Relaxed structures from a DFT study of HBr adsorbed on hydroxylated hexagonal La2O3(0001), with 10.0 OH per nm²

They can include metastable forms and reference structures, such as a clean host or a free molecule. Learned potentials proposed many of the starting structures, and made any amorphous part.

A slab (BrH13La36O60), relaxed in r2SCAN+rVV10 with the first 45 atoms held:
110
Lattice="11.7859 0 0 -5.893 10.2069 0 0 0 29" pbc="T T F"
O 1.963 1.134 5
O 5.891 1.134 5
O 9.82 1.134 5
O -0.001 4.536 5
O 3.927 4.536 5
O 7.856 4.536 5
O -1.966 7.938 5
O 1.963 7.938 5
O 5.891 7.938 5
La -0.001 2.267 5.603
La 3.928 2.267 5.603
La 7.856 2.267 5.603
La -1.965 5.67 5.603
La 1.963 5.67 5.603
La 5.892 5.67 5.603
La -3.93 9.072 5.603
La -0.001 9.072 5.603
La 3.928 9.072 5.603
O 3.926 0 7.106
O 7.855 0 7.106
O 11.784 0 7.106
O 1.962 3.402 7.106
O 5.891 3.402 7.106
O 9.82 3.402 7.106
O -0.002 6.805 7.106
O 3.926 6.805 7.106
O 7.855 6.805 7.106
La 1.96 1.131 8.585
La 5.888 1.131 8.585
La 9.817 1.131 8.585
La -0.005 4.533 8.585
La 3.924 4.533 8.585
La 7.853 4.533 8.585
La -1.969 7.936 8.585
La 1.96 7.936 8.585
La 5.888 7.936 8.585
O -0.004 2.265 9.241
O 3.924 2.265 9.241
O 7.853 2.265 9.241
O -1.968 5.668 9.241
O 1.96 5.668 9.241
O 5.889 5.668 9.241
O -3.933 9.07 9.241
O -0.004 9.07 9.241
O 3.924 9.07 9.241
O 5.88 1.046 11.011
O 1.894 1.161 11.041
O 9.89 1.185 11.048
O 5.885 7.936 10.963
O 3.975 4.572 11.104
O 7.78 4.575 11.076
O -1.918 7.874 11.124
O 1.943 7.899 11.131
O -0.003 4.565 11.258
La 3.91 2.215 11.677
La 7.846 2.223 11.681
La 5.888 5.784 11.739
La -3.962 9.074 11.744
La 0 9.067 11.655
La 3.985 9.114 11.744
La 0.004 2.252 11.789
La -2.071 5.628 11.765
La 2.046 5.639 11.762
O 5.852 2.774 13.213
O 6.021 9.88 13.246
O 2.509 3.18 13.334
O -4.047 7.148 13.304
O 4.047 7.295 13.32
O 3.638 0.128 13.399
O 8.142 0.24 13.387
O 9.142 3.264 13.355
H 5.875 3.653 13.672
O 0.044 8.648 13.983
O -1.686 5.831 14.149
O 5.845 5.182 14.242
O 1.745 5.786 14.157
O -0.099 2.386 14.316
La 5.89 0.759 14.736
La 1.921 1.284 14.689
La 5.895 7.833 14.744
La 9.646 1.419 14.828
La 3.69 4.56 14.897
La 8.05 4.702 14.857
La -2.004 8.007 14.909
La 2.108 7.99 14.889
La -0.001 4.638 15.201
O 4.137 2.201 15.691
O 7.388 2.46 15.787
O 4.34 9.455 15.792
O -4.087 9.407 15.887
O 3.889 6.623 16.232
O -3.844 6.702 16.311
O 0.083 6.889 16.288
O 1.841 3.527 16.407
O -1.907 3.598 16.39
O 1.676 9.918 16.402
O -1.116 9.64 16.549
H 7.55 1.974 16.607
H 4.069 2.2 16.65
H 3.821 9.409 16.605
H -4.065 8.873 16.687
H 0.929 9.754 16.998
H -1.864 10.068 16.976
H -0.047 7.399 17.093
H 3.866 6.769 17.18
H 9.559 3.522 17.292
H 7.948 6.507 17.252
H 1.958 3.411 17.353
Br 5.961 4.077 17.875
H 5.461 5.012 18.831

A slab (BrH13La36O60), relaxed in r2SCAN+rVV10 with the first 45 atoms held:
110
Lattice="11.7859 0 0 -5.893 10.2069 0 0 0 29" pbc="T T F"
O 1.963 1.134 5
O 5.891 1.134 5
O 9.82 1.134 5
O -0.001 4.536 5
O 3.927 4.536 5
O 7.856 4.536 5
O -1.966 7.938 5
O 1.963 7.938 5
O 5.891 7.938 5
La -0.001 2.267 5.603
La 3.928 2.267 5.603
La 7.856 2.267 5.603
La -1.965 5.67 5.603
La 1.963 5.67 5.603
La 5.892 5.67 5.603
La -3.93 9.072 5.603
La -0.001 9.072 5.603
La 3.928 9.072 5.603
O 3.926 0 7.106
O 7.855 0 7.106
O 11.784 0 7.106
O 1.962 3.402 7.106
O 5.891 3.402 7.106
O 9.82 3.402 7.106
O -0.002 6.805 7.106
O 3.926 6.805 7.106
O 7.855 6.805 7.106
La 1.96 1.131 8.585
La 5.888 1.131 8.585
La 9.817 1.131 8.585
La -0.005 4.533 8.585
La 3.924 4.533 8.585
La 7.853 4.533 8.585
La -1.969 7.936 8.585
La 1.96 7.936 8.585
La 5.888 7.936 8.585
O -0.004 2.265 9.241
O 3.924 2.265 9.241
O 7.853 2.265 9.241
O -1.968 5.668 9.241
O 1.96 5.668 9.241
O 5.889 5.668 9.241
O -3.933 9.07 9.241
O -0.004 9.07 9.241
O 3.924 9.07 9.241
O 5.88 1.049 11.013
O 1.891 1.159 11.038
O 9.889 1.178 11.046
O 5.885 7.933 10.961
O 3.971 4.569 11.107
O 7.781 4.572 11.081
O -1.914 7.881 11.12
O 1.942 7.908 11.129
O 0 4.559 11.257
La 3.905 2.213 11.678
La 7.853 2.221 11.687
La -2.063 5.632 11.747
La 5.885 5.78 11.732
La -3.963 9.076 11.742
La 0 9.073 11.66
La 3.99 9.112 11.749
La -0.001 2.246 11.8
La 2.042 5.649 11.754
O 5.846 2.783 13.206
O 6.028 9.863 13.23
O 2.483 3.176 13.33
O 9.185 3.263 13.34
O -4.038 7.14 13.303
O 4.047 7.279 13.313
O 3.632 0.138 13.41
O 8.139 0.263 13.417
H 5.879 3.653 13.679
O 0.044 8.674 13.995
O 1.74 5.805 14.143
O -1.659 5.858 14.115
O 5.848 5.194 14.237
O -0.096 2.351 14.342
La 1.931 1.284 14.708
La 5.898 7.819 14.73
La 5.893 0.784 14.762
La 8.068 4.735 14.808
La 9.63 1.437 14.869
La 3.684 4.58 14.858
La -2 8.018 14.906
La 2.102 8 14.915
La 0 4.63 15.161
O 4.161 2.258 15.715
O 7.408 2.504 15.722
O 4.286 9.417 15.738
O -4.122 9.398 15.896
O 3.9 6.594 16.249
O -3.854 6.68 16.318
O 0.067 6.881 16.278
O 1.839 3.542 16.398
O -1.916 3.671 16.377
O 1.563 9.857 16.451
H 3.988 9.312 16.648
O -1.177 9.664 16.553
H 4.039 2.238 16.668
H 7.492 2.307 16.662
H -4.08 8.851 16.686
H 0.756 9.675 16.961
H -1.925 10.076 16.995
H -0.036 7.313 17.13
H 3.881 6.683 17.205
H 9.596 3.515 17.284
H 8.003 6.527 17.264
H 1.935 3.49 17.352
Br 8.853 0.864 18.568
H 9.635 1.523 19.575

A slab (BrH13La36O60), relaxed in r2SCAN+rVV10 with the first 45 atoms held:
110
Lattice="11.7859 0 0 -5.893 10.2069 0 0 0 29" pbc="T T F"
O 1.963 1.134 5
O 5.891 1.134 5
O 9.82 1.134 5
O -0.001 4.536 5
O 3.927 4.536 5
O 7.856 4.536 5
O -1.966 7.938 5
O 1.963 7.938 5
O 5.891 7.938 5
La -0.001 2.267 5.603
La 3.928 2.267 5.603
La 7.856 2.267 5.603
La -1.965 5.67 5.603
La 1.963 5.67 5.603
La 5.892 5.67 5.603
La -3.93 9.072 5.603
La -0.001 9.072 5.603
La 3.928 9.072 5.603
O 3.926 0 7.106
O 7.855 0 7.106
O 11.784 0 7.106
O 1.962 3.402 7.106
O 5.891 3.402 7.106
O 9.82 3.402 7.106
O -0.002 6.805 7.106
O 3.926 6.805 7.106
O 7.855 6.805 7.106
La 1.96 1.131 8.585
La 5.888 1.131 8.585
La 9.817 1.131 8.585
La -0.005 4.533 8.585
La 3.924 4.533 8.585
La 7.853 4.533 8.585
La -1.969 7.936 8.585
La 1.96 7.936 8.585
La 5.888 7.936 8.585
O -0.004 2.265 9.241
O 3.924 2.265 9.241
O 7.853 2.265 9.241
O -1.968 5.668 9.241
O 1.96 5.668 9.241
O 5.889 5.668 9.241
O -3.933 9.07 9.241
O -0.004 9.07 9.241
O 3.924 9.07 9.241
O 5.882 1.045 11.01
O 1.894 1.162 11.041
O 9.889 1.184 11.049
O 5.886 7.938 10.963
O 3.978 4.571 11.103
O 7.78 4.574 11.078
O -1.921 7.875 11.125
O 1.941 7.898 11.131
O -0.004 4.567 11.259
La 3.914 2.214 11.676
La 7.846 2.223 11.681
La 5.888 5.787 11.741
La -3.963 9.077 11.745
La -0.002 9.066 11.656
La 3.983 9.111 11.743
La 0.003 2.254 11.785
La -2.073 5.628 11.768
La 2.047 5.638 11.758
O 5.855 2.768 13.216
O 2.517 3.184 13.332
O -4.049 7.164 13.306
O 4.049 7.285 13.318
O 6.004 9.882 13.252
O 3.635 0.129 13.401
O 8.144 0.222 13.386
O 9.151 3.262 13.351
H 5.879 3.647 13.674
O 0.038 8.644 13.985
O 5.851 5.184 14.24
O -1.696 5.829 14.154
O 1.745 5.788 14.152
O -0.085 2.39 14.306
La 5.896 0.753 14.748
La 1.932 1.292 14.691
La 5.895 7.837 14.747
La 9.665 1.406 14.81
La 3.693 4.565 14.883
La 8.047 4.685 14.872
La -2.014 8.004 14.913
La 2.105 7.988 14.882
La -0.001 4.638 15.192
O 4.148 2.207 15.692
O 7.439 2.425 15.74
O 4.311 9.438 15.802
O -4.099 9.414 15.892
O 3.922 6.602 16.26
O -3.858 6.691 16.305
O 0.085 6.882 16.288
O 1.843 3.521 16.395
O -1.894 3.59 16.396
O 1.65 9.874 16.425
H 7.571 2.023 16.607
H 4.047 2.235 16.647
H 3.776 9.419 16.606
O -1.134 9.64 16.556
H -4.081 8.911 16.711
H 0.889 9.7 16.999
H -1.887 10.073 16.968
H -0.041 7.378 17.102
H 3.802 6.862 17.177
H 1.98 3.466 17.344
H 9.648 3.518 17.322
H 7.902 6.542 17.254
Br 5.55 4.593 17.928
H 6.09 3.395 18.483

A slab (BrH13La36O60), relaxed in r2SCAN+rVV10 with the first 45 atoms held:
110
Lattice="11.7859 0 0 -5.893 10.2069 0 0 0 29" pbc="T T F"
O 1.963 1.134 5
O 5.891 1.134 5
O 9.82 1.134 5
O -0.001 4.536 5
O 3.927 4.536 5
O 7.856 4.536 5
O -1.966 7.938 5
O 1.963 7.938 5
O 5.891 7.938 5
La -0.001 2.267 5.603
La 3.928 2.267 5.603
La 7.856 2.267 5.603
La -1.965 5.67 5.603
La 1.963 5.67 5.603
La 5.892 5.67 5.603
La -3.93 9.072 5.603
La -0.001 9.072 5.603
La 3.928 9.072 5.603
O 3.926 0 7.106
O 7.855 0 7.106
O 11.784 0 7.106
O 1.962 3.402 7.106
O 5.891 3.402 7.106
O 9.82 3.402 7.106
O -0.002 6.805 7.106
O 3.926 6.805 7.106
O 7.855 6.805 7.106
La 1.96 1.131 8.585
La 5.888 1.131 8.585
La 9.817 1.131 8.585
La -0.005 4.533 8.585
La 3.924 4.533 8.585
La 7.853 4.533 8.585
La -1.969 7.936 8.585
La 1.96 7.936 8.585
La 5.888 7.936 8.585
O -0.004 2.265 9.241
O 3.924 2.265 9.241
O 7.853 2.265 9.241
O -1.968 5.668 9.241
O 1.96 5.668 9.241
O 5.889 5.668 9.241
O -3.933 9.07 9.241
O -0.004 9.07 9.241
O 3.924 9.07 9.241
O 5.885 1.044 11.029
O 1.896 1.166 11.037
O 9.883 1.171 11.044
O 5.885 7.935 10.957
O 3.979 4.573 11.09
O 7.781 4.574 11.077
O -1.918 7.889 11.123
O 1.935 7.909 11.14
O 0 4.559 11.258
La 3.905 2.224 11.668
La 7.867 2.229 11.687
La 2.047 5.639 11.743
La 5.889 5.783 11.731
La -3.974 9.086 11.746
La -0.005 9.065 11.663
La -0.005 2.238 11.807
La -2.062 5.629 11.751
La 3.997 9.11 11.752
O 5.862 2.822 13.191
O 5.994 9.882 13.191
O 2.503 3.206 13.322
O 9.226 3.278 13.311
O -4.052 7.175 13.301
O 4.045 7.261 13.309
O 3.667 0.199 13.426
O 8.106 0.282 13.468
H 5.878 3.696 13.667
O 0.03 8.71 14.037
O 1.734 5.832 14.12
O -1.673 5.892 14.109
O 5.857 5.199 14.24
O -0.055 2.361 14.338
La 5.879 0.831 14.671
La 1.971 1.341 14.743
La 5.899 7.81 14.737
La 8.076 4.705 14.826
La 9.69 1.447 14.886
La 3.69 4.612 14.859
La -2.019 8.019 14.94
La 2.101 7.975 14.894
La -0.009 4.643 15.143
O 4.2 2.299 15.711
O 7.441 2.413 15.734
O 4.148 9.343 15.663
O -4.159 9.415 15.86
O -1.947 3.791 16.32
O 3.882 6.571 16.256
O 7.91 6.687 16.277
O 0.047 6.889 16.256
O 1.849 3.553 16.364
H 4.132 9.473 16.624
O -1.16 9.71 16.585
H 4.133 2.313 16.67
H 7.659 2.314 16.672
H -4.125 8.997 16.726
O 1.328 9.65 16.711
H 0.347 9.633 16.974
H 9.742 3.356 17.178
H 7.973 6.517 17.222
H 3.873 6.761 17.198
H 0.027 7.171 17.175
H -1.777 10.152 17.172
H 1.888 3.496 17.322
H 1.871 10.165 17.346
Br 9.485 1.143 18.182

A slab (BrH13La36O60), relaxed in r2SCAN+rVV10 with the first 45 atoms held:
110
Lattice="11.7859 0 0 -5.893 10.2069 0 0 0 29" pbc="T T F"
O 1.963 1.134 5
O 5.891 1.134 5
O 9.82 1.134 5
O -0.001 4.536 5
O 3.927 4.536 5
O 7.856 4.536 5
O -1.966 7.938 5
O 1.963 7.938 5
O 5.891 7.938 5
La -0.001 2.267 5.603
La 3.928 2.267 5.603
La 7.856 2.267 5.603
La -1.965 5.67 5.603
La 1.963 5.67 5.603
La 5.892 5.67 5.603
La -3.93 9.072 5.603
La -0.001 9.072 5.603
La 3.928 9.072 5.603
O 3.926 0 7.106
O 7.855 0 7.106
O 11.784 0 7.106
O 1.962 3.402 7.106
O 5.891 3.402 7.106
O 9.82 3.402 7.106
O -0.002 6.805 7.106
O 3.926 6.805 7.106
O 7.855 6.805 7.106
La 1.96 1.131 8.585
La 5.888 1.131 8.585
La 9.817 1.131 8.585
La -0.005 4.533 8.585
La 3.924 4.533 8.585
La 7.853 4.533 8.585
La -1.969 7.936 8.585
La 1.96 7.936 8.585
La 5.888 7.936 8.585
O -0.004 2.265 9.241
O 3.924 2.265 9.241
O 7.853 2.265 9.241
O -1.968 5.668 9.241
O 1.96 5.668 9.241
O 5.889 5.668 9.241
O -3.933 9.07 9.241
O -0.004 9.07 9.241
O 3.924 9.07 9.241
O 5.89 1.026 11.03
O 1.897 1.18 11.044
O 5.888 7.949 10.961
O 9.879 1.183 11.059
O 3.989 4.577 11.075
O 7.796 4.574 11.077
O -1.937 7.878 11.124
O 1.929 7.877 11.129
O -0.015 4.578 11.295
La -0.004 9.035 11.648
La 3.922 2.232 11.668
La 7.849 2.229 11.675
La 5.892 5.793 11.726
La -3.974 9.099 11.748
La 3.97 9.098 11.745
La 0.003 2.253 11.779
La -2.086 5.638 11.809
La 2.066 5.622 11.789
O 5.889 2.776 13.202
O 5.889 9.895 13.239
O 2.611 3.231 13.349
O -4.036 7.261 13.296
O 4.024 7.252 13.303
O 3.672 0.211 13.4
O 8.102 0.168 13.43
O 9.102 3.218 13.402
H 5.888 3.686 13.611
O -0.01 8.592 14.004
O 5.896 5.179 14.157
O -1.781 5.768 14.224
O 1.736 5.781 14.185
O -0.01 2.422 14.27
La 5.845 0.734 14.584
La 5.896 7.841 14.725
La 2.016 1.381 14.751
La 9.759 1.362 14.752
La 3.769 4.587 14.948
La 2.085 7.933 14.905
La 8.001 4.571 14.99
La -2.069 7.947 14.977
La -0.009 4.624 15.231
O 4.218 2.193 15.708
O -4.164 9.439 15.845
O 4.153 9.418 15.827
O 7.56 1.923 15.911
O 3.89 6.685 16.22
O 7.877 6.703 16.241
O 0.015 6.863 16.302
O -1.897 3.482 16.363
O 1.85 3.5 16.374
O -1.128 9.668 16.527
H 4.529 2.436 16.593
H 7.228 2.4 16.689
H -4.104 9.052 16.724
H 4.028 9.065 16.713
H 7.567 0.207 16.873
O 1.37 9.488 16.863
H 4.215 0.05 17.049
H 0.356 9.529 16.953
H 7.581 6.427 17.116
H 4.136 6.458 17.124
H 0.02 7.177 17.21
H 9.607 3.309 17.266
H 2.163 3.362 17.273
Br 5.941 4.266 17.591

A slab (BrH13La36O60), relaxed in r2SCAN+rVV10 with the first 45 atoms held:
110
Lattice="11.7859 0 0 -5.893 10.2069 0 0 0 29" pbc="T T F"
O 1.963 1.134 5
O 5.891 1.134 5
O 9.82 1.134 5
O -0.001 4.536 5
O 3.927 4.536 5
O 7.856 4.536 5
O -1.966 7.938 5
O 1.963 7.938 5
O 5.891 7.938 5
La -0.001 2.267 5.603
La 3.928 2.267 5.603
La 7.856 2.267 5.603
La -1.965 5.67 5.603
La 1.963 5.67 5.603
La 5.892 5.67 5.603
La -3.93 9.072 5.603
La -0.001 9.072 5.603
La 3.928 9.072 5.603
O 3.926 0 7.106
O 7.855 0 7.106
O 11.784 0 7.106
O 1.962 3.402 7.106
O 5.891 3.402 7.106
O 9.82 3.402 7.106
O -0.002 6.805 7.106
O 3.926 6.805 7.106
O 7.855 6.805 7.106
La 1.96 1.131 8.585
La 5.888 1.131 8.585
La 9.817 1.131 8.585
La -0.005 4.533 8.585
La 3.924 4.533 8.585
La 7.853 4.533 8.585
La -1.969 7.936 8.585
La 1.96 7.936 8.585
La 5.888 7.936 8.585
O -0.004 2.265 9.241
O 3.924 2.265 9.241
O 7.853 2.265 9.241
O -1.968 5.668 9.241
O 1.96 5.668 9.241
O 5.889 5.668 9.241
O -3.933 9.07 9.241
O -0.004 9.07 9.241
O 3.924 9.07 9.241
O 5.887 7.937 10.937
O 5.876 1.042 11.006
O 1.905 1.175 11.03
O 9.872 1.201 11.036
O 3.971 4.559 11.091
O 7.778 4.568 11.065
O 1.941 7.897 11.145
O -1.901 7.873 11.158
O 0.003 4.563 11.367
La 3.912 2.224 11.69
La 7.839 2.233 11.703
La 5.882 5.783 11.725
La -3.974 9.093 11.695
La 0.015 9.069 11.67
La 3.999 9.133 11.711
La -0.005 2.215 11.805
La -2.087 5.615 11.788
La 2.071 5.637 11.799
O 6.035 9.883 13.145
O 5.83 2.69 13.223
O -4.03 7.156 13.249
O 4.052 7.317 13.257
O 3.635 0.094 13.434
O 8.119 0.232 13.401
O 2.526 3.196 13.39
O 9.137 3.32 13.379
H 5.877 3.575 13.661
O 0.046 8.584 14.043
O 5.831 5.171 14.15
O 1.778 5.802 14.22
O -1.672 5.889 14.211
O -0.126 2.339 14.312
La 1.93 1.315 14.746
La 5.9 7.85 14.692
La -2.16 8.075 14.721
La 5.897 0.707 14.8
La 2.219 8.028 14.799
La 9.551 1.448 14.927
La 8.003 4.742 14.927
La 0 4.54 15.037
La 3.754 4.545 15.019
O 7.388 2.473 15.668
O 4.49 9.533 15.731
O 4.118 2.079 15.798
O -4.081 9.427 15.844
O 3.901 6.761 16.155
O -3.918 6.808 16.254
O 1.824 9.947 16.295
O 1.774 3.559 16.394
O -1.886 3.657 16.383
H 7.14 2.63 16.591
H -4.058 8.827 16.599
O -0.992 9.289 16.584
H 4.052 9.328 16.564
H 4.308 2.309 16.717
O 0.36 7.09 16.674
H -0.16 7.965 16.796
H 4.234 6.542 17.034
H 7.571 6.488 17.115
H 1.335 9.886 17.121
H 2.011 3.363 17.304
H 9.662 3.615 17.313
H -1.583 9.605 17.273
H 0.692 6.853 17.545
Br 5.73 4.441 17.671
